Relaxed crystal structures

Sc2Ir3Si5 (Ibam), relaxed in r2SCAN:
{"group": "Ibam", "cell": {"a": 9.934, "b": 11.098, "c": 5.706}, "sites": [["Sc", "8j", 0.276, 0.3676, 0], ["Ir", "8j", 0.1177, 0.1394, 0], ["Ir", "4b", 0.5, 0, 0.25], ["Si", "4a", 0, 0, 0.25], ["Si", "8g", 0, 0.2732, 0.25], ["Si", "8j", 0.3434, 0.1043, 0]]}

Y2Ir3Si5 (Cmc21), relaxed in r2SCAN:
{"group": "Cmc2_1", "cell": {"a": 4.112, "b": 24.067, "c": 6.642}, "sites": [["Y", "4a", 0, 0.0196, 0.0157], ["Y", "4a", 0, 0.3242, 0], ["Ir", "4a", 0, 0.1082, 0.7443], ["Ir", "4a", 0, 0.2782, 0.5178], ["Ir", "4a", 0, 0.4436, 0.7945], ["Si", "4a", 0, 0.1001, 0.3768], ["Si", "4a", 0, 0.2072, 0.8097], ["Si", "4a", 0, 0.2114, 0.2245], ["Si", "4a", 0, 0.3816, 0.4842], ["Si", "4a", 0, 0.448, 0.1771]]}
